Relaxed surfaces of CsBO2 (P41212)

Miller indices refer to the conventional cell with roughly a = 4.4 Å, c = 29.4 Å. A slab's termination, or an adsorbate's site, needn't be the most stable one. Unless it was free, the lattice is the bulk crystal's, which may come from another functional.

A (001) slab (8 B, 8 Cs and 16 O atoms), relaxed in r2SCAN+rVV10:
32
Lattice="4.4253 0 0 0 4.4253 0 0 0 43.3686" pbc="T T F"
Cs 3.266 3.319 8.195
O 1.259 1.11 8.606
B 0.895 1.105 9.87
O 3.931 1.109 10.181
O 1.718 1.098 11.008
B 3.103 1.103 11.314
O 3.465 1.101 12.583
Cs 1.07 3.312 12.998
Cs 3.315 1.07 15.588
O 1.104 3.464 15.999
B 1.105 3.107 17.268
O 1.101 1.722 17.578
O 1.112 3.935 18.399
B 1.108 0.894 18.708
O 1.109 1.252 19.978
Cs 3.324 3.283 20.389
Cs 1.142 1.101 22.98
O 3.174 3.316 23.391
B 3.531 3.318 24.661
O 0.491 3.314 24.97
O 2.703 3.324 25.791
B 1.319 3.32 26.1
O 0.961 3.321 27.37
Cs 3.355 1.111 27.78
Cs 1.113 3.355 30.37
O 3.324 0.961 30.786
B 3.322 1.322 32.054
O 3.327 2.707 32.361
O 3.316 0.495 33.188
B 3.32 3.531 33.498
O 3.316 3.166 34.763
Cs 1.106 1.159 35.174

A (111) slab (32 B, 32 Cs and 64 O atoms), relaxed in r2SCAN+rVV10 with the first 48 atoms held:
128
Lattice="6.2583 0 0 3.1291 29.7452 0 0 0 29.1441" pbc="T T F"
O 4.262 9.589 12.243
Cs 4.671 15.012 12.346
B 7.673 16.697 12.401
O 1.668 15.408 12.518
O 6.158 4.514 12.733
B 6.409 3.225 12.852
Cs 3.158 4.911 12.902
O 8.254 24.39 12.926
Cs 6.287 7.493 13.13
O 1.996 17.759 13.107
B 3.28 9.179 13.181
O 3.029 7.889 13.299
O 7.927 26.741 13.515
B 7.673 25.452 13.631
Cs 4.671 27.137 13.687
O 1.133 2.814 13.79
O 1.461 0.392 13.874
O 2.69 10.241 13.877
Cs 7.845 29.714 13.959
B 2.978 17.965 14.11
B 1.714 1.628 14.258
Cs 6.229 19.624 14.414
O 3.229 19.2 14.496
O 3.568 16.78 14.569
O 6.359 22.619 14.649
O 6.697 25.04 14.575
Cs 3.1 22.196 14.731
B 1.714 10.446 14.886
B 6.107 23.855 15.034
Cs 4.716 12.106 15.185
O 2.69 1.833 15.267
O 1.461 11.682 15.27
O 1.133 9.26 15.354
Cs 7.801 14.683 15.457
B 4.544 16.368 15.513
O 4.798 15.079 15.629
O 3.029 4.185 15.845
B 3.28 2.896 15.964
Cs 6.287 4.582 16.014
O 5.125 24.06 16.037
Cs 3.158 7.164 16.242
O 5.125 17.43 16.219
B 6.409 8.849 16.292
O 6.158 7.56 16.411
O 4.798 26.411 16.626
B 4.544 25.122 16.743
Cs 7.801 26.808 16.798
O 4.262 2.485 16.902
Cs 4.867 20.007 7.693
O 3.309 17.81 8.724
O 1.479 12.49 8.829
B 1.306 11.273 8.992
Cs 4.534 13.105 9.004
Cs 7.622 15.794 9.043
O 1.176 10.005 9.139
B 4.329 17.156 9.311
O 3.95 22.035 9.346
O 4.497 15.826 9.483
Cs 6.282 4.835 9.629
O 1.995 2.792 9.743
O 4.601 24.314 9.747
O 3.114 4.936 9.817
O 5.368 18.094 9.808
B 3.023 3.593 10.007
Cs 3.2 7.571 10.022
B 3.846 23.162 9.986
B 6.344 9.44 10.081
O 6.257 8.175 10.194
O 5.291 26.572 10.323
Cs 7.843 27.713 10.347
B 4.541 25.529 10.459
O 5.697 10.55 10.606
Cs 1.467 0.398 10.742
O 4.206 3.071 10.724
B 6.114 18.298 10.972
O 4.367 0.651 11.098
Cs 3.058 19.741 11.077
O 3.006 23.228 11.176
B 4.701 1.928 11.293
O 6.684 17.109 11.482
O 6.241 19.505 11.508
O 3.508 25.534 11.48
B 4.678 10.757 11.622
Cs 6.373 22.362 11.556
O 4.303 12.008 11.807
B 2.845 24.417 11.848
O 5.746 2.146 12.259
Cs 1.466 12.456 12.304
Cs 4.595 29.363 16.84
O 5.746 9.928 16.885
O 4.303 0.067 17.338
B 5.974 17.403 17.297
B 4.678 1.318 17.522
Cs 3.244 19.458 17.588
O 3.112 22.315 17.637
O 6.637 16.286 17.664
O 3.555 24.711 17.662
B 4.701 10.147 17.851
O 4.367 11.423 18.046
O 6.135 18.592 17.968
Cs 6.187 22.078 18.067
B 2.985 23.522 18.172
O 4.206 9.004 18.42
Cs 1.467 11.676 18.402
O 5.697 1.524 18.538
B 7.67 16.291 18.685
Cs 4.714 14.107 18.797
O 2.162 15.247 18.821
O 6.257 3.9 18.95
B 6.344 2.634 19.063
Cs 3.2 4.504 19.123
B 3.023 8.482 19.137
B 6.975 18.658 19.158
O 3.114 7.139 19.327
O 8.498 23.726 19.336
O 1.995 9.283 19.401
O 7.73 17.506 19.398
Cs 6.282 7.24 19.515
O 7.627 25.993 19.661
O 7.079 19.784 19.798
B 7.459 24.664 19.834
O 1.176 2.069 20.005
Cs 4.493 26.026 20.101
Cs 7.663 28.715 20.14
B 1.306 0.801 20.152
O 4.608 29.33 20.316
O 6.438 24.009 20.421
Cs 7.996 21.812 21.452

A (103) slab (24 B, 24 Cs and 48 O atoms), relaxed in r2SCAN+rVV10 with the first 36 atoms held:
96
Lattice="4.4253 0 0 0 32.4227 0 0 0 28.4775" pbc="T T F"
Cs 3.324 1.149 12.213
Cs 3.314 6.437 12.161
Cs 1.111 22.619 12.227
Cs 1.102 17.33 12.279
O 3.314 19.414 12.5
Cs 3.283 14.073 13.208
Cs 1.143 30.288 13.199
B 1.105 4.069 13.33
O 3.463 9.164 13.422
O 0.962 25.373 13.426
O 1.112 2.699 13.623
B 3.32 20.106 13.718
B 3.106 10.321 13.943
O 3.321 21.411 13.912
B 1.319 26.532 13.945
O 1.722 10.606 14.066
O 2.704 26.813 14.076
O 1.104 5.081 14.176
O 3.316 16.874 14.302
O 3.934 11.35 14.411
O 0.491 27.566 14.402
B 0.894 11.634 14.535
B 3.532 27.846 14.533
O 1.109 0.545 14.565
B 1.107 1.849 14.759
O 3.324 19.257 14.855
O 1.251 12.792 15.056
B 3.318 17.886 15.147
O 3.175 29.005 15.051
Cs 1.07 7.883 15.27
Cs 3.355 24.09 15.278
O 1.101 2.541 15.978
Cs 3.314 4.625 16.198
Cs 1.102 15.518 16.316
Cs 1.111 20.807 16.265
Cs 3.324 31.76 16.25
Cs 1.128 19.834 8.364
O 3.356 21.616 8.42
Cs 1.082 24.332 8.402
Cs 3.103 16.173 8.998
Cs 1.124 32.028 9.214
O 3.877 13.537 9.442
O 1.113 4.405 9.562
O 1.66 12.769 9.639
O 0.983 27.088 9.577
B 1.102 5.69 9.694
B 3.32 22.066 9.682
O 1.092 6.907 9.876
B 0.758 13.767 9.937
B 1.34 28.302 9.9
O 2.716 28.649 9.967
B 2.98 12.723 10.146
O 3.293 23.348 10.098
O 3.359 18.742 10.241
O 0.51 29.395 10.281
B 3.552 29.675 10.357
O 1.044 14.931 10.542
O 1.11 2.233 10.577
B 1.108 3.505 10.757
O 3.307 21.106 10.815
O 3.213 30.906 10.77
B 3.33 19.754 11.102
Cs 1.023 10.109 11.196
O 3.31 11.999 11.193
Cs 3.338 25.989 11.273
O 1.102 4.316 11.902
O 3.315 17.64 16.575
Cs 1.125 28.389 17.204
O 1.097 9.957 17.284
Cs 3.236 11.846 17.282
B 1.117 2.201 17.375
O 1.095 0.85 17.662
B 3.321 18.45 17.721
O 1.001 23.472 17.708
O 3.257 7.025 17.935
O 3.323 19.723 17.9
B 1.339 24.703 18.121
O 1.147 3.214 18.236
O 2.722 24.984 18.196
B 0.768 9.233 18.331
O 1.081 31.03 18.379
B 2.97 8.188 18.541
O 0.504 25.73 18.511
O 3.305 15.049 18.601
B 3.552 26.076 18.578
O 3.873 9.187 18.838
B 3.315 16.266 18.783
B 1.107 32.313 18.796
O 3.326 17.551 18.916
O 3.196 27.29 18.901
O 1.665 8.419 19.036
Cs 3.336 22.35 19.263
Cs 0.89 5.782 19.48
O 1.143 0.339 20.058
Cs 3.34 2.121 20.114
Cs 3.294 30.046 20.076

A (103) slab (24 B, 24 Cs and 48 O atoms), relaxed in r2SCAN+rVV10 with the first 32 atoms held:
96
Lattice="4.4253 0 0 0 32.4227 0 0 0 27.7927" pbc="T T F"
O 1.101 7.977 12.227
Cs 3.314 10.061 12.448
Cs 3.324 4.773 12.5
Cs 1.111 26.243 12.514
Cs 1.102 20.954 12.566
O 3.314 23.038 12.787
Cs 1.143 1.49 13.486
Cs 3.283 17.697 13.495
B 1.105 7.693 13.617
O 3.463 12.788 13.709
O 0.962 28.997 13.713
O 1.112 6.323 13.91
B 3.32 23.73 14.005
B 3.106 13.945 14.23
O 3.321 25.035 14.199
B 1.319 30.156 14.232
O 1.722 14.23 14.353
O 2.704 30.437 14.363
O 1.104 8.705 14.463
O 3.316 20.498 14.589
O 3.934 14.974 14.699
O 0.491 31.19 14.689
B 0.894 15.258 14.822
B 3.532 31.47 14.82
O 1.109 4.169 14.852
B 1.107 5.473 15.046
O 3.324 22.881 15.142
O 3.175 0.207 15.338
O 1.251 16.416 15.343
B 3.318 21.51 15.434
Cs 1.07 11.507 15.557
Cs 3.355 27.714 15.565
Cs 3.334 7.73 8.008
O 1.123 9.714 8.14
Cs 3.338 11.898 8.624
Cs 1.115 23.407 8.665
O 3.332 25.19 8.67
Cs 1.091 27.944 8.699
B 1.119 9.573 9.489
Cs 1.113 3.285 9.641
Cs 3.351 19.519 9.593
O 1.123 8.146 9.875
O 3.472 14.535 9.947
B 3.318 25.642 9.933
O 0.979 30.706 9.871
B 1.34 31.914 10.205
B 3.106 15.733 10.309
O 2.718 32.257 10.279
O 1.112 10.554 10.403
O 3.305 26.923 10.352
O 1.729 16.037 10.494
O 0.512 0.587 10.59
O 3.934 16.852 10.611
O 3.325 22.287 10.552
B 3.553 0.856 10.677
B 0.894 17.109 10.725
O 1.107 5.973 10.812
B 1.11 7.293 10.991
O 3.212 2.08 11.117
O 1.241 18.363 11.056
O 3.318 24.675 11.06
B 3.32 23.333 11.384
Cs 1.108 13.299 11.588
Cs 3.336 29.574 11.584
O 1.064 6.145 16.274
Cs 3.356 2.77 16.373
Cs 3.294 8.376 16.501
Cs 1.093 18.96 16.508
Cs 1.128 24.56 16.504
O 3.312 21.231 16.843
O 1.057 13.623 17.557
Cs 3.212 15.466 17.63
O 3.357 29.852 17.569
Cs 1.201 31.698 17.634
B 1.136 6.09 17.652
B 3.317 22.05 17.981
O 3.321 23.32 18.148
O 1.692 4.801 18.165
O 3.237 10.697 18.21
O 1.178 26.89 18.223
O 0.851 7.041 18.461
B 1.192 3.706 18.605
B 0.732 12.892 18.605
B 3.689 29.105 18.603
B 2.938 11.85 18.816
O 3.301 18.65 18.783
B 1.482 28.051 18.815
O 0.761 2.583 18.866
B 3.307 19.864 18.997
O 3.838 12.857 19.116
O 0.587 29.064 19.104
O 3.314 21.143 19.177
O 1.629 12.08 19.303
O 2.797 28.277 19.291
Cs 0.812 9.453 19.937
Cs 3.571 25.626 19.861

A (102) slab (24 B, 24 Cs and 48 O atoms), relaxed in r2SCAN+rVV10 with the first 38 atoms held:
96
Lattice="4.4253 0 0 0 30.8758 0 0 0 29.0936" pbc="T T F"
B 3.106 15.437 12.22
O 1.722 15.735 12.304
B 1.105 9.158 12.43
B 3.318 23.094 12.424
O 3.934 16.518 12.55
B 0.894 16.816 12.634
O 1.112 7.838 12.899
O 1.251 18.031 13
Cs 1.143 2.991 13.111
O 1.104 10.272 13.136
Cs 1.111 26.136 13.15
O 3.314 22.994 13.84
Cs 1.07 13.192 13.854
Cs 1.102 20.899 13.893
O 0.962 29.023 13.979
O 1.109 5.825 14.115
B 1.107 7.144 14.137
B 1.319 30.24 14.341
O 2.704 30.535 14.434
O 0.491 0.448 14.659
B 3.532 0.744 14.752
B 3.32 23.84 14.957
O 3.321 25.158 14.979
O 3.175 1.961 15.115
Cs 3.314 10.084 15.2
Cs 3.283 17.791 15.24
O 1.101 7.99 15.254
Cs 3.324 4.848 15.943
O 3.316 20.712 15.958
Cs 3.355 27.993 15.983
O 3.463 12.952 16.094
O 3.324 23.146 16.195
B 3.106 14.168 16.459
O 1.722 14.466 16.544
B 1.105 7.889 16.669
B 3.318 21.826 16.664
O 3.934 15.249 16.789
B 0.894 15.547 16.874
O 3.968 16.492 8.628
O 1.119 9.034 8.675
B 1.136 10.323 8.725
B 0.179 17.577 8.741
O 1.153 11.557 8.8
Cs 1.127 4.181 8.95
O 0.806 18.641 8.97
Cs 1.139 27.206 9.116
Cs 1.682 14.663 9.358
O 3.148 24.554 9.512
Cs 0.971 22.682 9.615
O 1.105 6.987 9.964
B 1.11 8.268 9.973
O 0.987 30.201 9.969
B 1.345 0.569 10.129
O 2.723 0.921 10.166
O 0.517 1.711 10.345
B 3.559 1.991 10.396
O 3.22 3.27 10.639
B 3.296 25.171 10.689
O 3.361 26.504 10.925
O 1.109 9.235 10.993
Cs 3.039 19.164 10.99
Cs 3.349 11.456 11.173
O 3.249 21.953 11.745
Cs 3.335 29.292 11.749
Cs 3.323 6.006 11.816
O 3.465 14.215 11.854
O 3.407 24.383 11.94
O 1.194 6.6 17.154
O 1.252 16.769 17.24
Cs 1.122 1.692 17.345
O 1.036 9.031 17.349
Cs 1.11 24.977 17.278
Cs 1.136 19.528 17.92
Cs 0.826 11.82 18.104
O 3.321 21.749 18.101
O 1.148 4.48 18.168
B 1.083 5.812 18.404
O 1.008 27.714 18.455
B 1.347 28.992 18.698
O 2.73 29.273 18.748
O 0.511 30.063 18.927
B 3.558 30.415 18.965
O 3.2 0.783 19.125
B 3.323 22.716 19.121
O 3.318 23.997 19.129
Cs 3.183 8.302 19.478
O 0.936 6.429 19.582
Cs 3.894 16.32 19.736
Cs 3.352 3.778 19.978
O 3.019 12.342 20.123
Cs 3.34 26.803 20.144
O 3.366 19.427 20.294
B 2.391 13.407 20.352
B 3.348 20.661 20.369
O 3.332 21.95 20.419
O 1.756 14.492 20.465

A (101) slab (24 B, 24 Cs and 48 O atoms), relaxed in r2SCAN+rVV10 with the first 46 atoms held:
96
Lattice="4.4253 0 0 0 29.9093 0 0 0 31.9057" pbc="T T F"
B 1.105 10.568 12.567
O 3.321 26.768 12.822
B 3.32 25.46 12.987
O 1.104 11.771 13.108
O 1.112 9.328 13.218
Cs 1.07 14.764 13.405
Cs 3.355 29.717 13.414
Cs 1.143 4.56 14.115
Cs 3.283 19.513 14.125
O 3.324 24.949 14.311
O 3.316 22.506 14.422
B 1.107 8.817 14.542
O 1.109 7.508 14.707
B 3.318 23.708 14.963
Cs 3.314 11.878 15.178
Cs 1.111 26.822 15.25
O 1.101 9.812 15.528
O 3.463 14.844 15.656
O 0.962 29.798 15.661
B 1.319 1.144 15.847
B 3.106 16.099 15.845
O 2.704 1.45 15.897
O 1.722 16.406 15.887
O 0.491 2.263 16.008
O 3.934 17.216 16.019
B 3.532 2.569 16.058
B 0.894 17.523 16.06
O 3.175 3.824 16.245
O 1.251 18.778 16.25
O 3.314 23.81 16.378
Cs 3.324 6.8 16.656
Cs 1.102 21.744 16.728
B 1.105 9.913 16.943
O 3.321 26.114 17.199
B 3.32 24.805 17.364
O 1.104 11.116 17.484
O 1.112 8.673 17.595
Cs 1.07 14.109 17.781
Cs 3.355 29.062 17.79
Cs 1.143 3.905 18.492
Cs 3.283 18.858 18.501
O 3.324 24.294 18.687
O 3.316 21.851 18.798
B 1.107 8.162 18.918
O 1.109 6.854 19.084
B 3.318 23.054 19.339
O 1.111 12.405 8.6
B 1.105 11.175 8.731
Cs 0.879 15.458 8.748
O 1.1 9.894 8.867
Cs 1.135 5.135 9.841
B 1.103 9.328 10.269
O 1.107 8.06 10.443
O 3.285 15.506 10.749
O 1.668 17.243 10.673
B 2.988 16.814 10.931
Cs 1.108 27.126 11.039
O 1.101 10.437 11.13
Cs 3.3 12.669 11.058
O 3.881 17.811 11.232
B 1.355 1.738 11.537
O 2.734 2.095 11.544
O 0.996 0.487 11.551
O 0.528 2.904 11.574
B 3.57 3.186 11.59
O 3.232 4.488 11.63
B 0.784 17.639 11.706
O 3.314 24.585 11.946
Cs 1.101 22.81 12.273
Cs 3.324 7.358 12.418
O 1.129 17.786 12.955
O 3.342 15.836 18.951
Cs 1.111 26.264 19.487
Cs 3.314 10.812 19.633
O 1.101 9.037 19.96
B 2.997 15.983 20.199
B 1.358 0.527 20.316
O 2.741 0.809 20.332
O 1.019 29.134 20.275
O 0.522 1.618 20.362
B 3.568 1.974 20.369
O 3.208 3.225 20.355
O 1.668 15.811 20.674
Cs 1.087 20.953 20.848
O 3.313 23.185 20.776
Cs 3.32 6.496 20.866
B 0.775 16.808 20.975
O 3.88 16.379 21.233
O 1.072 18.116 21.157
O 3.319 25.562 21.462
B 3.316 24.294 21.637
Cs 3.348 28.487 22.064
O 3.313 23.728 23.038
Cs 3.092 18.164 23.157
B 3.318 22.447 23.175
O 3.324 21.217 23.306

A (101) slab (40 B, 40 Cs and 80 O atoms), relaxed in r2SCAN+rVV10 with the first 46 atoms held:
160
Lattice="4.4253 0 0 0 29.9093 0 0 0 40.6589" pbc="T T F"
B 1.105 9.913 16.943
O 3.321 26.114 17.199
B 3.32 24.805 17.364
O 1.104 11.116 17.484
O 1.112 8.673 17.595
Cs 1.07 14.109 17.781
Cs 3.355 29.062 17.79
Cs 1.143 3.905 18.492
Cs 3.283 18.858 18.501
O 3.324 24.294 18.687
O 3.316 21.851 18.798
B 1.107 8.162 18.918
O 1.109 6.854 19.084
B 3.318 23.054 19.339
Cs 3.314 11.223 19.555
Cs 1.111 26.167 19.627
O 1.101 9.157 19.905
O 3.463 14.189 20.033
O 0.962 29.143 20.038
B 1.319 0.489 20.224
B 3.106 15.444 20.222
O 2.704 0.795 20.274
O 1.722 15.751 20.264
O 0.491 1.608 20.385
B 3.532 1.914 20.435
O 3.934 16.561 20.395
B 0.894 16.868 20.437
O 3.175 3.17 20.621
O 1.251 18.123 20.626
O 3.314 23.155 20.754
Cs 3.324 6.145 21.032
Cs 1.102 21.089 21.104
B 1.105 9.259 21.32
O 3.321 25.459 21.575
B 3.32 24.15 21.741
O 1.104 10.461 21.861
O 1.112 8.018 21.972
Cs 1.07 13.454 22.158
Cs 3.355 28.407 22.167
Cs 1.143 3.25 22.868
Cs 3.283 18.203 22.878
O 3.324 23.639 23.064
O 3.316 21.196 23.175
B 1.107 7.507 23.295
O 1.109 6.199 23.46
B 3.318 22.399 23.716
O 1.118 12.398 8.626
B 1.108 11.165 8.738
Cs 0.927 15.44 8.735
O 1.099 9.879 8.831
Cs 1.085 5.164 9.71
B 1.098 9.304 10.231
O 1.096 8.034 10.405
O 1.686 17.369 10.581
O 3.295 15.62 10.692
B 3.002 16.927 10.853
O 1.099 10.408 11.09
Cs 3.306 12.742 11.1
O 3.897 17.923 11.166
Cs 1.08 27.361 11.153
O 0.488 2.907 11.424
B 3.533 3.198 11.507
O 3.194 4.498 11.48
B 1.317 1.753 11.557
O 2.694 2.112 11.629
B 0.801 17.729 11.616
O 0.955 0.507 11.665
O 3.338 24.904 11.856
Cs 1.117 23.049 12.297
Cs 3.312 7.347 12.379
B 1.101 10.569 12.53
O 1.147 17.829 12.877
O 1.104 11.804 12.99
B 3.313 25.641 12.973
O 3.295 26.996 13.055
O 1.099 9.359 13.199
Cs 1.105 15.043 13.501
Cs 3.311 29.81 13.59
Cs 1.152 4.463 14
Cs 3.303 19.428 14.07
O 3.304 25.005 14.303
O 3.328 22.564 14.366
B 1.102 8.83 14.533
O 1.105 7.523 14.666
B 3.318 23.767 14.928
Cs 3.318 11.906 15.234
Cs 1.102 26.867 15.296
O 1.101 9.822 15.517
O 3.477 14.853 15.569
B 3.14 16.101 15.884
O 0.966 29.903 15.887
B 1.312 1.25 16.004
O 0.476 2.384 15.98
O 1.764 16.389 16.018
B 3.522 2.687 16.063
O 3.169 3.964 16.059
O 3.978 17.186 16.103
B 0.933 17.521 16.131
O 2.686 1.578 16.163
O 1.283 18.771 16.309
O 3.317 23.821 16.363
Cs 1.105 21.772 16.649
Cs 3.323 6.799 16.685
Cs 3.318 10.541 24.01
Cs 1.11 25.514 23.973
O 1.105 8.491 24.296
O 3.496 13.541 24.35
O 0.474 0.825 24.496
B 3.145 14.791 24.528
O 1.765 15.126 24.556
O 3.976 15.924 24.641
O 0.957 28.348 24.6
B 1.309 29.625 24.596
O 2.689 0.019 24.679
B 3.524 1.153 24.655
O 3.179 2.41 24.772
B 0.927 16.212 24.775
O 1.265 17.459 25.09
O 3.314 22.491 25.142
Cs 3.314 5.446 25.363
Cs 1.105 20.406 25.425
B 1.105 8.545 25.731
O 3.317 24.789 25.993
B 3.315 23.483 26.126
O 1.116 9.748 26.293
O 1.091 7.308 26.356
Cs 1.09 12.885 26.589
Cs 3.365 27.849 26.659
Cs 1.098 2.502 27.069
Cs 3.318 17.269 27.158
O 3.312 22.953 27.46
O 1.082 5.316 27.604
B 1.1 6.671 27.685
O 3.316 20.508 27.669
O 3.36 14.483 27.782
B 3.313 21.743 28.129
Cs 1.1 24.966 28.28
Cs 3.33 9.263 28.362
O 1.125 7.409 28.803
O 0.481 0.291 29.03
O 3.167 1.896 28.994
B 3.013 14.583 29.043
B 3.53 0.65 29.102
O 0.982 27.814 29.178
B 1.321 29.114 29.152
O 2.701 29.405 29.235
Cs 3.292 4.951 29.506
O 1.684 14.39 29.493
Cs 1.094 19.57 29.559
O 3.312 21.904 29.569
B 0.789 15.385 29.805
O 1.082 16.692 29.967
O 3.898 14.943 30.078
O 3.308 24.278 30.254
B 3.31 23.008 30.428
Cs 3.298 27.149 30.949
O 3.312 22.434 31.828
Cs 3.14 16.872 31.924
B 3.321 21.147 31.921
O 3.331 19.915 32.033

A (102) slab (24 B, 24 Cs and 48 O atoms), relaxed in r2SCAN+rVV10 with the first 34 atoms held:
96
Lattice="4.4253 0 0 0 30.8758 0 0 0 28.8735" pbc="T T F"
O 2.704 0.928 12.204
O 0.491 1.717 12.43
B 3.532 2.013 12.522
B 3.32 25.108 12.727
O 3.321 26.427 12.749
O 3.175 3.229 12.885
O 1.101 9.258 13.024
Cs 3.314 11.353 12.971
Cs 3.283 19.06 13.01
Cs 3.324 6.117 13.714
O 3.316 21.98 13.728
Cs 3.355 29.262 13.753
O 3.463 14.221 13.864
O 3.324 24.415 13.965
B 3.106 15.437 14.229
O 1.722 15.735 14.314
B 1.105 9.158 14.439
B 3.318 23.094 14.434
O 3.934 16.518 14.559
B 0.894 16.816 14.644
O 1.112 7.838 14.909
O 1.251 18.031 15.009
Cs 1.143 2.991 15.121
O 1.104 10.272 15.145
Cs 1.111 26.136 15.16
O 3.314 22.994 15.849
Cs 1.07 13.192 15.864
Cs 1.102 20.899 15.903
O 0.962 29.023 15.989
O 1.109 5.825 16.125
B 1.107 7.144 16.146
B 1.319 30.24 16.351
O 2.704 30.535 16.444
O 0.491 0.448 16.669
B 3.542 3.697 8.583
O 3.856 2.479 8.665
O 3.257 4.919 8.655
Cs 3.329 8.15 8.839
O 1.13 10.345 8.755
Cs 3.329 20.142 8.784
O 3.56 27.532 8.794
Cs 3.344 12.472 8.877
B 3.206 26.374 9.05
O 2.775 25.238 9.428
Cs 3.313 30.726 9.443
O 3.4 22.919 9.638
O 3.472 15.373 9.93
B 1.119 10.369 10.103
B 3.111 16.608 10.133
O 1.733 16.944 10.249
B 3.236 24.041 10.23
O 3.939 17.754 10.315
B 0.897 18.031 10.372
O 1.239 19.32 10.534
O 1.113 9.004 10.68
Cs 1.176 4.449 10.866
O 1.112 11.459 10.897
Cs 1.101 27.497 11.184
Cs 1.122 14.361 11.642
O 3.363 24.304 11.575
O 0.965 30.34 11.608
Cs 1.094 22.007 11.748
B 1.106 8.371 11.915
O 1.102 7.044 12.011
B 1.32 0.661 12.062
B 3.532 0.715 16.811
O 3.315 25.208 16.862
B 3.318 23.881 16.959
Cs 3.306 10.246 17.125
Cs 3.335 17.891 17.232
O 3.177 1.912 17.265
O 1.15 7.948 17.298
Cs 3.313 4.756 17.69
O 3.325 20.793 17.976
Cs 3.388 27.803 18.007
O 3.326 23.248 18.194
O 3.452 12.932 18.34
B 3.109 14.221 18.502
B 1.023 8.211 18.644
O 1.726 14.499 18.558
O 3.946 15.308 18.624
B 0.899 15.644 18.74
B 3.332 21.883 18.771
O 1.26 16.88 18.943
O 1.187 9.333 19.236
Cs 1.101 1.527 19.431
O 0.562 7.015 19.445
B 0.994 5.878 19.824
Cs 1.131 19.78 19.996
Cs 1.116 24.102 20.035
O 1.348 4.721 20.08
Cs 1.117 12.111 20.09
O 3.343 21.907 20.119
O 1.044 27.333 20.218
O 1.643 29.774 20.209
B 1.329 28.555 20.29
